Relaxed crystal structures

CuCd2InSe4 (I-42m), relaxed in HSE06:
{"group": "I-42m", "cell": {"a": 5.979, "c": 12.039}, "sites": [["Cu", "2a", 0, 0, 0], ["Cd", "4d", 0, 0.5, 0.25], ["In", "2b", 0, 0, 0.5], ["Se", "8i", 0.24, 0.24, 0.117]]}
